Relaxed surfaces of SiP (P42/m)

Miller indices refer to the conventional cell with roughly a = 7.1 Å, c = 3.5 Å. A slab's termination, or an adsorbate's site, needn't be the most stable one. Unless it was free, the lattice is the bulk crystal's, which may come from another functional.

A (120) slab (16 P and 16 Si atoms), relaxed in r2SCAN with the first 12 atoms held:
32
Lattice="3.5311 0 0 0 15.4687 0 0 0 25.1643" pbc="T T F"
Si 1.766 8.299 10.37
Si 0 13.256 10.471
Si 0 5.306 11.6
Si 1.766 10.264 11.701
P 1.766 6.653 11.931
P 0 14.818 12.117
P 0 9.932 13.047
P 1.766 2.628 13.233
Si 1.766 14.486 13.463
Si 0 3.975 13.565
Si 0 11.494 14.693
Si 1.766 0.983 14.795
P 1.766 5.764 6.719
P 0 0.35 6.824
Si 1.766 1.534 7.624
Si 1.766 3.865 7.968
Si 0 6.218 8.062
P 0 8.31 8.952
Si 0 15.231 9.082
P 0 4.307 9.38
P 1.766 0.986 9.846
P 1.766 11.92 10.113
P 1.766 12.829 15.051
P 1.766 8.295 15.319
P 0 4.975 15.784
Si 0 9.519 16.082
P 0 0.971 16.212
Si 0 3.063 17.102
Si 1.766 5.416 17.197
Si 1.766 7.747 17.54
P 0 8.931 18.341
P 1.766 3.517 18.445

A (110) slab (12 P and 12 Si atoms), relaxed in r2SCAN:
24
Lattice="3.5311 0 0 0 9.7832 0 0 0 28.4324" pbc="T T F"
P 0 0.26 6.794
Si 0 7.672 7.563
Si 1.766 0.457 8.157
P 1.766 8.157 9.038
P 1.766 2.247 9.547
Si 0 1.75 10.868
Si 1.766 8.428 11.256
P 0 5.307 11.641
P 0 9.576 12.043
Si 1.766 6.418 12.469
Si 0 3.286 12.658
P 1.766 2.576 13.842
P 1.766 7.208 14.591
Si 0 6.497 15.774
Si 1.766 3.365 15.963
P 0 0.207 16.39
P 0 4.476 16.792
Si 1.766 1.355 17.176
Si 0 8.034 17.564
P 1.766 7.537 18.885
P 1.766 1.627 19.394
Si 1.766 9.326 20.275
Si 0 2.112 20.87
P 0 9.524 21.638
